Relaxed surfaces of Pt5ScGe (I4/mmm)

Miller indices refer to the conventional cell with roughly a = 4.0 Å, c = 28.4 Å. A slab's termination, or an adsorbate's site, needn't be the most stable one. Unless it was free, the lattice is the bulk crystal's, which may come from another functional.

A (001) slab (4 Ge, 20 Pt and 4 Sc atoms), relaxed in r2SCAN with the first 12 atoms held:
28
Lattice="5.6631 0 0 0 5.6631 0 0 0 28.9775" pbc="T T F"
Pt 1.416 1.416 12.053
Pt 4.247 1.416 12.053
Pt 1.416 4.247 12.053
Pt 4.247 4.247 12.053
Sc 0 0 14.041
Sc 2.832 2.832 14.041
Pt 2.832 0 14.075
Pt 0 2.832 14.075
Pt 1.416 1.416 16.037
Pt 4.247 1.416 16.037
Pt 1.416 4.247 16.037
Pt 4.247 4.247 16.037
Ge 0 0 7.651
Pt 1.452 1.451 8.996
Pt 4.212 1.451 8.996
Pt 1.452 4.212 8.996
Pt 4.212 4.212 8.996
Ge 2.832 0 10.481
Ge 0 2.832 10.481
Sc 0 0 18.045
Pt 2.832 0 17.977
Pt 0 2.832 18.034
Sc 2.832 2.832 18.046
Pt 1.476 1.356 19.987
Pt 4.187 1.356 19.987
Pt 1.476 4.307 19.987
Pt 4.187 4.307 19.987
Ge 0 2.832 21.254

A (001) slab (2 Ge, 10 Pt and 2 Sc atoms), relaxed in r2SCAN with the first 6 atoms held:
14
Lattice="4.0044 0 0 0 4.0044 0 0 0 27.4707" pbc="T T F"
Pt 2.002 0 12.053
Pt 0 2.002 12.053
Sc 0 0 14.041
Pt 2.002 2.002 14.075
Pt 2.002 0 16.037
Pt 0 2.002 16.037
Ge 0 0 7.45
Pt 2.002 0 8.961
Pt 0 2.002 8.961
Ge 2.002 2.002 10.523
Pt 2.002 2.002 18.003
Sc 0 0 18.062
Pt 2.002 0 19.905
Pt 0 2.002 19.905

A (118) slab (10 Ge, 50 Pt and 10 Sc atoms), relaxed in r2SCAN:
70
Lattice="5.6631 0 0 2.8315 18.0681 0 0 0 24.3068" pbc="T T F"
Pt 1.466 1.787 7.488
Pt 4.197 1.787 7.488
Ge 2.832 17.737 7.478
Sc 5.663 4.126 7.646
Pt 2.832 4.15 7.69
Ge 2.832 13.5 7.733
Pt 1.385 6.584 7.841
Pt 4.278 6.584 7.841
Pt 4.198 15.633 7.795
Pt 7.129 15.633 7.795
Pt 5.663 8.946 7.914
Sc 2.832 9.001 8.001
Pt 4.23 11.396 8.099
Pt 7.096 11.396 8.099
Pt 4.244 17.959 9.598
Pt 7.082 17.959 9.598
Ge 5.663 15.88 9.732
Sc 2.832 2.325 9.793
Pt 5.663 2.35 9.825
Pt 4.245 13.755 9.883
Pt 7.082 13.755 9.883
Pt 1.415 4.778 10.006
Pt 4.249 4.778 10.006
Sc 5.663 7.235 10.108
Ge 5.663 11.692 10.087
Pt 2.832 7.186 10.169
Pt 4.24 9.637 10.342
Pt 7.086 9.637 10.342
Pt 4.252 16.166 11.777
Pt 7.074 16.166 11.777
Sc 5.663 0.52 11.935
Ge 2.832 14.096 11.928
Pt 2.832 0.556 11.985
Pt 1.416 2.981 12.153
Pt 4.247 2.981 12.153
Pt 4.249 12.015 12.153
Pt 7.077 12.015 12.153
Pt 5.663 5.406 12.322
Sc 2.832 5.442 12.372
Ge 2.832 9.934 12.379
Pt 1.411 7.864 12.53
Pt 4.252 7.864 12.53
Pt 4.24 14.393 13.965
Pt 7.086 14.393 13.965
Pt 2.832 16.844 14.137
Ge 5.663 12.338 14.22
Sc 5.663 16.795 14.199
Pt 1.417 1.184 14.301
Pt 4.246 1.184 14.301
Pt 4.245 10.275 14.424
Pt 7.082 10.275 14.424
Pt 2.832 3.612 14.482
Sc 5.663 3.637 14.513
Ge 5.663 8.15 14.575
Pt 1.419 6.071 14.709
Pt 4.244 6.071 14.709
Pt 4.23 12.634 16.208
Pt 7.096 12.634 16.208
Sc 2.832 15.029 16.306
Pt 5.663 15.084 16.393
Pt 1.466 8.397 16.512
Pt 4.198 8.397 16.512
Pt 4.278 17.446 16.465
Pt 7.048 17.446 16.465
Pt 5.663 1.812 16.617
Ge 2.832 10.53 16.574
Sc 2.832 1.836 16.661
Pt 1.366 4.174 16.818
Pt 4.298 4.174 16.818
Ge 2.832 6.293 16.828

A (116) slab (10 Ge, 50 Pt and 10 Sc atoms), relaxed in r2SCAN:
70
Lattice="5.6631 0 0 0 16.4419 0 0 0 27.0218" pbc="T T F"
Ge 5.627 0.275 7.938
Pt 5.447 2.797 8.441
Pt 1.389 14.726 8.369
Pt 4.225 14.719 8.379
Pt 2.814 12.244 8.491
Sc 5.644 12.315 8.554
Pt 1.434 9.907 8.736
Pt 4.203 9.903 8.738
Sc 2.795 7.484 8.86
Pt 5.659 7.491 8.947
Pt 1.321 5.05 8.976
Pt 4.297 5.182 8.988
Ge 2.91 3.09 9.178
Pt 1.458 1.063 9.792
Pt 4.214 0.924 9.921
Ge 2.788 15.351 10.281
Pt 1.407 13.283 10.781
Pt 4.224 13.285 10.781
Sc 2.823 10.855 10.891
Pt 5.654 10.821 10.953
Pt 1.408 8.415 11.147
Pt 4.237 8.415 11.147
Sc 0 5.953 11.245
Pt 2.82 5.991 11.239
Pt 1.449 3.502 11.395
Pt 4.222 3.495 11.392
Ge 0.02 1.508 11.85
Pt 1.407 15.903 12.288
Pt 4.236 15.886 12.3
Ge 5.653 13.846 12.72
Pt 1.4 11.815 13.185
Pt 4.235 11.815 13.185
Pt 2.821 9.355 13.366
Sc 5.653 9.391 13.404
Pt 1.416 6.933 13.511
Pt 4.247 6.933 13.511
Sc 2.842 4.475 13.618
Pt 0.01 4.511 13.655
Pt 1.431 2.051 13.837
Pt 4.26 2.051 13.837
Ge 2.842 0.02 14.302
Pt 1.424 14.405 14.734
Pt 4.259 14.422 14.722
Ge 2.811 12.358 15.172
Pt 1.383 10.364 15.627
Pt 4.272 10.371 15.63
Pt 0.012 7.875 15.782
Sc 2.831 7.914 15.777
Pt 1.423 5.451 15.875
Pt 4.257 5.451 15.875
Sc 0.009 3.011 16.131
Pt 2.841 3.045 16.068
Pt 1.424 0.583 16.241
Pt 4.271 0.581 16.241
Ge 0.044 14.957 16.741
Pt 4.281 12.942 17.101
Pt 1.373 12.803 17.23
Ge 5.585 10.776 17.844
Pt 4.197 8.684 18.034
Pt 1.51 8.816 18.046
Pt 2.835 6.375 18.075
Sc 0.036 6.382 18.162
Pt 1.398 3.959 18.286
Pt 4.292 3.963 18.284
Pt 0.017 1.622 18.53
Sc 2.851 1.551 18.468
Pt 3.047 11.069 18.581
Pt 4.27 15.589 18.643
Pt 1.442 15.582 18.653
Ge 2.868 13.591 19.084
